Relaxed structures from a DFT study of H2O adsorbed on Ir(211)

They can include metastable forms and reference structures, such as a clean host or a free molecule. Learned potentials proposed many of the starting structures, and made any amorphous part.

A slab (H2Ir72O), relaxed in rev-vdW-DF2 with the first 36 atoms held:
75
Lattice="10.5678 0 0 -2.1136 10.3543 0 0 0 25" pbc="T T F"
Ir 9.511 0.863 6
Ir 7.397 2.589 6
Ir 5.284 4.314 6
Ir 3.17 6.04 6
Ir 1.057 7.766 6
Ir -1.057 9.492 6
Ir 3.523 0 6.788
Ir 1.409 1.726 6.788
Ir -0.705 3.451 6.788
Ir 7.75 5.177 6.788
Ir 5.636 6.903 6.788
Ir 3.523 8.629 6.788
Ir 5.988 0.863 7.575
Ir 3.875 2.589 7.575
Ir 1.761 4.314 7.575
Ir -0.352 6.04 7.575
Ir 8.102 7.766 7.575
Ir 5.988 9.492 7.575
Ir 0 0 8.363
Ir 8.454 1.726 8.363
Ir 6.341 3.451 8.363
Ir 4.227 5.177 8.363
Ir 2.114 6.903 8.363
Ir 0 8.629 8.363
Ir 2.466 0.863 9.151
Ir 0.352 2.589 9.151
Ir 8.806 4.314 9.151
Ir 6.693 6.04 9.151
Ir 4.579 7.766 9.151
Ir 2.466 9.492 9.151
Ir 7.045 0 9.938
Ir 4.932 1.726 9.938
Ir 2.818 3.451 9.938
Ir 0.705 5.177 9.938
Ir -1.409 6.903 9.938
Ir 7.045 8.629 9.938
Ir 9.497 0.845 10.72
Ir 7.383 2.571 10.72
Ir 5.269 4.297 10.718
Ir 3.155 6.018 10.721
Ir 1.038 7.746 10.721
Ir -1.071 9.474 10.718
Ir 1.389 1.702 11.452
Ir 9.842 3.425 11.46
Ir 7.73 5.153 11.452
Ir 5.615 6.877 11.453
Ir 3.499 8.6 11.456
Ir 1.388 10.329 11.453
Ir 3.879 2.597 12.249
Ir 8.11 7.771 12.249
Ir 5.995 0.868 12.252
Ir 1.753 4.327 12.278
Ir -0.338 6.034 12.279
Ir 5.992 9.499 12.252
Ir -0.001 0.001 13.149
Ir 6.342 3.451 13.149
Ir 2.117 6.907 13.139
Ir 8.454 1.725 13.152
Ir 4.223 5.177 13.151
Ir 0.001 8.624 13.151
Ir 2.454 0.84 13.774
Ir 0.346 2.565 13.778
Ir 8.785 4.304 13.778
Ir 6.673 6.024 13.774
Ir 4.572 7.754 13.776
Ir 2.456 9.482 13.776
Ir 4.87 1.654 14.497
Ir 2.779 3.355 14.496
Ir 0.659 5.121 14.533
Ir 9.072 6.845 14.496
Ir 6.987 8.554 14.497
Ir 4.87 10.279 14.5
O 0.509 4.929 16.77
H 0.779 4.006 16.948
H -0.452 4.968 16.95

A slab (H2Ir72O), relaxed in rev-vdW-DF2 with the first 36 atoms held:
75
Lattice="10.5678 0 0 -2.1136 10.3543 0 0 0 25" pbc="T T F"
Ir 9.511 0.863 6
Ir 7.397 2.589 6
Ir 5.284 4.314 6
Ir 3.17 6.04 6
Ir 1.057 7.766 6
Ir -1.057 9.492 6
Ir 3.523 0 6.788
Ir 1.409 1.726 6.788
Ir -0.705 3.451 6.788
Ir 7.75 5.177 6.788
Ir 5.636 6.903 6.788
Ir 3.523 8.629 6.788
Ir 5.988 0.863 7.575
Ir 3.875 2.589 7.575
Ir 1.761 4.314 7.575
Ir -0.352 6.04 7.575
Ir 8.102 7.766 7.575
Ir 5.988 9.492 7.575
Ir 0 0 8.363
Ir 8.454 1.726 8.363
Ir 6.341 3.451 8.363
Ir 4.227 5.177 8.363
Ir 2.114 6.903 8.363
Ir 0 8.629 8.363
Ir 2.466 0.863 9.151
Ir 0.352 2.589 9.151
Ir 8.806 4.314 9.151
Ir 6.693 6.04 9.151
Ir 4.579 7.766 9.151
Ir 2.466 9.492 9.151
Ir 7.045 0 9.938
Ir 4.932 1.726 9.938
Ir 2.818 3.451 9.938
Ir 0.705 5.177 9.938
Ir -1.409 6.903 9.938
Ir 7.045 8.629 9.938
Ir 9.498 0.844 10.718
Ir 7.384 2.565 10.716
Ir 5.263 4.297 10.715
Ir 3.155 6.023 10.718
Ir 1.043 7.747 10.72
Ir -1.072 9.474 10.72
Ir 1.388 1.701 11.456
Ir 9.844 3.425 11.455
Ir 7.725 5.147 11.458
Ir 5.614 6.878 11.455
Ir 3.503 8.603 11.456
Ir 1.386 10.326 11.453
Ir 5.985 0.873 12.264
Ir 3.886 2.587 12.264
Ir 1.767 4.32 12.253
Ir -0.349 6.049 12.253
Ir 8.11 7.77 12.253
Ir 5.993 9.498 12.252
Ir 0.005 -0.001 13.147
Ir 6.344 3.455 13.1
Ir 2.112 6.907 13.147
Ir 8.453 1.724 13.164
Ir 4.226 5.176 13.163
Ir -0.001 8.627 13.152
Ir 2.468 0.852 13.778
Ir 0.331 2.572 13.775
Ir 8.798 4.304 13.781
Ir 6.685 6.029 13.781
Ir 4.568 7.742 13.775
Ir 2.455 9.491 13.778
Ir 2.737 3.386 14.492
Ir 0.646 5.101 14.497
Ir 9.099 6.83 14.502
Ir 6.982 8.556 14.497
Ir 4.884 10.262 14.492
Ir 4.89 1.674 14.55
H 6.711 2.628 16.223
H 5.553 3.663 16.163
O 5.741 2.717 16.349

A slab (H2Ir72O), relaxed in rev-vdW-DF2 with the first 36 atoms held:
75
Lattice="10.5678 0 0 -2.1136 10.3543 0 0 0 25" pbc="T T F"
Ir 9.511 0.863 6
Ir 7.397 2.589 6
Ir 5.284 4.314 6
Ir 3.17 6.04 6
Ir 1.057 7.766 6
Ir -1.057 9.492 6
Ir 3.523 0 6.788
Ir 1.409 1.726 6.788
Ir -0.705 3.451 6.788
Ir 7.75 5.177 6.788
Ir 5.636 6.903 6.788
Ir 3.523 8.629 6.788
Ir 5.988 0.863 7.575
Ir 3.875 2.589 7.575
Ir 1.761 4.314 7.575
Ir -0.352 6.04 7.575
Ir 8.102 7.766 7.575
Ir 5.988 9.492 7.575
Ir 0 0 8.363
Ir 8.454 1.726 8.363
Ir 6.341 3.451 8.363
Ir 4.227 5.177 8.363
Ir 2.114 6.903 8.363
Ir 0 8.629 8.363
Ir 2.466 0.863 9.151
Ir 0.352 2.589 9.151
Ir 8.806 4.314 9.151
Ir 6.693 6.04 9.151
Ir 4.579 7.766 9.151
Ir 2.466 9.492 9.151
Ir 7.045 0 9.938
Ir 4.932 1.726 9.938
Ir 2.818 3.451 9.938
Ir 0.705 5.177 9.938
Ir -1.409 6.903 9.938
Ir 7.045 8.629 9.938
Ir 9.498 0.839 10.715
Ir 7.377 2.571 10.715
Ir 5.269 4.297 10.719
Ir 3.157 6.022 10.72
Ir 1.041 7.749 10.72
Ir -1.07 9.473 10.718
Ir 1.389 1.699 11.455
Ir 9.838 3.421 11.458
Ir 7.728 5.152 11.455
Ir 5.616 6.878 11.456
Ir 3.499 8.6 11.453
Ir 1.388 10.33 11.456
Ir 5.999 0.861 12.264
Ir 3.88 2.594 12.252
Ir 1.764 4.323 12.253
Ir -0.344 6.045 12.253
Ir 8.106 7.773 12.253
Ir 5.985 9.502 12.264
Ir 8.457 1.729 13.099
Ir 4.225 5.181 13.147
Ir 0.004 8.628 13.147
Ir 6.339 3.45 13.164
Ir 2.112 6.901 13.152
Ir 8.453 10.353 13.163
Ir 2.444 0.846 13.775
Ir 0.343 2.578 13.781
Ir 8.799 4.304 13.781
Ir 6.681 6.016 13.775
Ir 4.568 7.766 13.778
Ir 2.467 9.48 13.778
Ir 4.85 1.66 14.492
Ir 2.759 3.375 14.497
Ir 0.644 5.104 14.502
Ir 9.096 6.83 14.497
Ir 6.998 8.536 14.492
Ir 4.889 10.302 14.551
H 8.808 1.049 16.135
H 7.527 1.923 16.232
O 7.849 1.002 16.344

A slab (H2Ir72O), relaxed in rev-vdW-DF2 with the first 36 atoms held:
75
Lattice="10.5678 0 0 -2.1136 10.3543 0 0 0 25" pbc="T T F"
Ir 9.511 0.863 6
Ir 7.397 2.589 6
Ir 5.284 4.314 6
Ir 3.17 6.04 6
Ir 1.057 7.766 6
Ir -1.057 9.492 6
Ir 3.523 0 6.788
Ir 1.409 1.726 6.788
Ir -0.705 3.451 6.788
Ir 7.75 5.177 6.788
Ir 5.636 6.903 6.788
Ir 3.523 8.629 6.788
Ir 5.988 0.863 7.575
Ir 3.875 2.589 7.575
Ir 1.761 4.314 7.575
Ir -0.352 6.04 7.575
Ir 8.102 7.766 7.575
Ir 5.988 9.492 7.575
Ir 0 0 8.363
Ir 8.454 1.726 8.363
Ir 6.341 3.451 8.363
Ir 4.227 5.177 8.363
Ir 2.114 6.903 8.363
Ir 0 8.629 8.363
Ir 2.466 0.863 9.151
Ir 0.352 2.589 9.151
Ir 8.806 4.314 9.151
Ir 6.693 6.04 9.151
Ir 4.579 7.766 9.151
Ir 2.466 9.492 9.151
Ir 7.045 0 9.938
Ir 4.932 1.726 9.938
Ir 2.818 3.451 9.938
Ir 0.705 5.177 9.938
Ir -1.409 6.903 9.938
Ir 7.045 8.629 9.938
Ir 9.497 0.845 10.718
Ir 7.383 2.571 10.719
Ir 5.27 4.297 10.72
Ir 3.156 6.023 10.718
Ir 1.042 7.744 10.721
Ir -1.075 9.472 10.721
Ir 1.388 1.7 11.453
Ir 9.844 3.428 11.452
Ir 7.728 5.151 11.46
Ir 5.617 6.879 11.452
Ir 3.502 8.603 11.453
Ir 1.386 10.326 11.456
Ir 1.764 4.323 12.25
Ir 5.996 9.497 12.248
Ir 5.992 0.87 12.252
Ir 3.881 2.593 12.252
Ir -0.361 6.053 12.279
Ir 8.116 7.76 12.278
Ir 8.453 1.726 13.149
Ir 4.228 5.177 13.149
Ir 0.003 8.633 13.139
Ir 6.34 3.45 13.152
Ir 2.109 6.903 13.151
Ir -2.113 10.35 13.151
Ir 2.456 0.853 13.776
Ir 0.34 2.566 13.774
Ir 8.8 4.291 13.778
Ir 6.671 6.029 13.778
Ir 4.559 7.75 13.774
Ir 2.458 9.48 13.776
Ir 4.87 1.65 14.5
Ir 2.756 3.379 14.497
Ir 0.665 5.081 14.496
Ir 9.113 6.848 14.533
Ir 6.958 8.571 14.496
Ir 4.873 10.279 14.497
O 8.954 6.665 16.77
H 9.1 5.713 16.943
H 8.007 6.831 16.955
